Relaxed structures: In0.1875Al0.125Ga0.6875As/Al0.625Ga0.375As0.8125P0.1875 on GaAs(001)

Each layer is strained to the substrate's lattice, and an alloy is one quasirandom cell.

A superlattice of the two layers (Al17As43Ga26In5P5), relaxed in r2SCAN:
96
Lattice="7.9917 0 0 0 7.9917 0 0 0 34.2143" pbc="T T T"
Ga 7.979 4.041 0.684
In 0 7.949 0.742
In 3.995 0.007 0.786
Ga 4.006 3.997 0.757
As 1.966 4.008 2.15
As 6.024 4.007 2.17
As 1.983 7.99 2.386
As 6.008 7.99 2.387
Ga 1.962 2.063 3.666
Ga 6.028 2.058 3.674
Ga 1.976 5.937 3.681
Ga 6.013 5.941 3.687
As 3.993 2.109 5.026
As 3.994 5.891 5.048
As 0.001 2.013 5.143
As 7.991 5.982 5.139
Ga 3.995 3.995 6.545
In 3.993 0.009 6.554
Ga 0.001 3.999 6.556
Al 0 7.99 6.573
As 2 3.987 7.958
As 5.992 3.995 7.958
As 1.903 0 8.097
As 6.084 0.002 8.095
Al 1.983 2.044 9.437
Ga 6.009 2.052 9.441
Ga 1.985 5.937 9.432
Ga 6.007 5.941 9.437
As 3.992 2.096 10.824
As 3.994 5.903 10.827
As 0.005 2.114 10.859
As 0.002 5.884 10.86
In 3.998 0.005 12.35
In 7.991 0.004 12.359
Ga 0.003 3.997 12.392
Ga 3.993 3.998 12.353
As 2.009 3.997 13.821
As 5.984 3.997 13.801
As 2.003 0.007 13.976
As 5.99 0.004 13.975
Ga 2.006 2.032 15.313
Ga 5.986 2.042 15.295
Ga 2.002 5.968 15.301
Ga 5.99 5.954 15.285
As 4.006 2.013 16.737
As 7.983 2.017 16.712
As 4.005 5.984 16.712
As 7.983 5.98 16.706
Ga 3.999 4.012 18.139
Al 7.988 4.002 18.12
Al 4.044 7.979 18.14
Al 7.946 7.991 18.114
As 1.989 4.001 19.531
As 6.003 4.002 19.536
As 1.99 7.987 19.496
P 6.004 7.984 19.507
Al 2 1.99 20.913
Al 5.994 1.95 20.878
Ga 1.952 6.001 20.938
Ga 6.037 6.039 20.909
As 4.005 1.988 22.309
As 7.985 1.99 22.293
As 4.001 6.004 22.293
P 7.985 6.005 22.293
Ga 4.003 4.007 23.709
Ga 7.985 4.043 23.656
Al 0 7.951 23.663
Ga 3.996 7.98 23.72
As 1.981 4.011 25.109
As 6.011 4.011 25.11
As 1.978 7.974 25.1
As 6.014 7.974 25.099
Al 1.989 1.984 26.497
Al 6.003 1.99 26.489
Al 1.955 6.005 26.543
Al 6.037 5.999 26.534
As 4.002 1.971 27.906
As 7.986 1.973 27.911
As 4.002 6.014 27.899
P 7.985 6.014 27.906
Al 7.989 4.04 29.228
Ga 3.998 4.004 29.278
Al 7.951 7.943 29.321
Al 4.04 7.974 29.365
As 1.979 3.998 30.65
As 6.012 3.998 30.653
As 1.986 7.97 30.723
P 6.009 7.967 30.722
Al 6.002 1.975 32.038
Al 1.991 2.02 32.078
Ga 1.956 5.95 32.12
Ga 6.034 5.99 32.084
As 4.007 2.083 33.451
As 7.982 2.075 33.455
As 4.004 5.915 33.472
P 7.982 5.914 33.453
